Relaxed surfaces of Sn2Cu5Au (Pmm2)

Miller indices refer to the conventional cell with roughly a = 5.6 Å, b = 4.3 Å, c = 4.9 Å. A slab's termination, or an adsorbate's site, needn't be the most stable one. Unless it was free, the lattice is the bulk crystal's, which may come from another functional.

A (001) slab (3 Au, 15 Cu and 6 Sn atoms), relaxed in r2SCAN with the first 8 atoms held:
24
Lattice="4.2779 0 0 0 5.717 0 0 0 27.3278" pbc="T T F"
Sn 2.139 2.859 12.033
Au 2.139 0 12.314
Cu 0 1.548 13.04
Cu 0 4.169 13.04
Cu 2.139 1.562 14.522
Cu 2.139 4.155 14.522
Sn 0 0 15.295
Cu 0 2.859 15.272
Sn 2.139 2.859 7.011
Au 2.139 0 7.546
Cu 0 1.576 8.152
Cu 0 4.141 8.152
Cu 2.139 1.6 9.621
Cu 2.139 4.117 9.621
Sn 0 0 10.406
Cu 0 2.859 10.36
Sn 2.139 2.859 16.935
Au 2.139 0 17.237
Cu 0 1.501 17.873
Cu 0 4.216 17.873
Cu 2.139 1.566 19.443
Cu 2.139 4.151 19.443
Cu 0 2.859 19.961
Sn 0 0 20.199

A (201) slab (5 Au, 25 Cu and 10 Sn atoms), relaxed in r2SCAN with the first 15 atoms held:
40
Lattice="4.2779 0 0 0 11.333 0 0 0 25.1285" pbc="T T F"
Sn 2.139 5.52 10.442
Au 2.139 0.096 10.584
Cu 2.139 8.323 10.578
Sn 0 2.67 12.088
Cu 0 5.729 12.082
Cu 0 8.317 12.076
Cu 0 11.275 12.287
Cu 2.139 7.014 12.817
Sn 2.139 9.744 12.91
Cu 2.139 1.214 13.046
Au 2.139 4.32 13.052
Cu 0 1.208 14.544
Cu 0 9.953 14.55
Sn 0 6.895 14.556
Cu 0 4.166 14.755
Sn 0 5.527 7.142
Cu 0 8.535 7.528
Cu 0 2.822 7.616
Cu 0 11.15 7.557
Sn 2.139 1.305 7.71
Au 2.139 7.137 8.021
Cu 2.139 9.844 8.02
Cu 2.139 4.065 8.122
Cu 0 1.434 9.692
Cu 0 4.124 9.704
Cu 0 7.011 9.812
Sn 0 9.784 9.792
Cu 2.139 2.733 10.261
Sn 2.139 2.646 15.325
Cu 2.139 11.202 15.269
Cu 2.139 5.555 15.451
Au 2.139 8.433 15.457
Cu 0 2.912 17.035
Cu 0 5.534 16.967
Cu 0 8.387 17.159
Sn 0 11.157 17.189
Cu 2.139 4.197 17.531
Cu 2.139 9.751 17.657
Au 2.139 1.499 17.834
Sn 2.139 6.895 17.991

A (100) slab (6 Au, 30 Cu and 12 Sn atoms), relaxed in r2SCAN:
48
Lattice="4.2779 0 0 0 9.7853 0 0 0 31.4311" pbc="T T F"
Sn 0 1.614 7.156
Au 2.139 3.334 7.369
Cu 0 4.175 8.726
Cu 2.139 0.809 8.78
Cu 0 9.291 8.827
Cu 2.139 5.529 8.865
Sn 2.139 8.053 9.66
Cu 0 6.474 9.952
Cu 0 1.616 10.102
Sn 2.139 3.176 10.149
Cu 0 4.297 11.306
Cu 2.139 5.772 11.348
Cu 0 9.063 11.321
Cu 2.139 0.705 11.351
Au 2.139 8.203 12.65
Sn 0 1.628 12.833
Au 2.139 3.555 12.958
Sn 0 6.354 12.992
Cu 2.139 0.704 14.219
Cu 0 9.029 14.208
Cu 0 4.121 14.577
Cu 2.139 5.577 14.653
Cu 0 1.463 15.58
Sn 2.139 8.019 15.586
Sn 2.139 3.126 15.845
Cu 0 6.356 15.851
Cu 2.139 0.684 16.778
Cu 0 9.013 16.854
Cu 0 4.136 17.223
Cu 2.139 5.597 17.212
Sn 0 1.461 18.439
Au 2.139 8.448 18.473
Sn 0 6.521 18.598
Au 2.139 3.31 18.781
Cu 2.139 0.879 20.083
Cu 0 4.17 20.111
Cu 2.139 5.598 20.081
Cu 0 9.19 20.126
Cu 0 6.509 21.329
Sn 2.139 8.069 21.282
Cu 0 1.581 21.479
Sn 2.139 3.16 21.771
Cu 2.139 0.636 22.566
Cu 0 4.399 22.605
Cu 2.139 5.702 22.651
Cu 0 9.067 22.705
Au 2.139 8.227 24.062
Sn 0 6.506 24.276

A (101) slab (3 Au, 15 Cu and 6 Sn atoms), relaxed in r2SCAN with the first 8 atoms held:
24
Lattice="4.2779 0 0 0 7.5248 0 0 0 24.8116" pbc="T T F"
Sn 0 4.182 10.857
Cu 2.139 2.493 11.285
Cu 0 7.074 11.855
Au 2.139 5.425 12.309
Cu 0 1.996 12.698
Cu 2.139 0.522 12.971
Cu 0 4.721 13.868
Sn 2.139 3.071 13.954
Sn 0 0.917 7.263
Cu 2.139 6.911 7.681
Cu 0 3.65 8.298
Au 2.139 2.227 8.525
Cu 0 6.152 8.812
Cu 2.139 4.8 9.046
Cu 0 1.516 10.179
Sn 2.139 7.38 10.209
Sn 0 0.017 14.624
Cu 2.139 5.953 14.87
Cu 0 2.862 15.702
Cu 0 5.37 16.312
Au 2.139 1.427 16.423
Cu 2.139 4.022 16.452
Cu 0 0.277 17.266
Sn 2.139 6.34 17.699
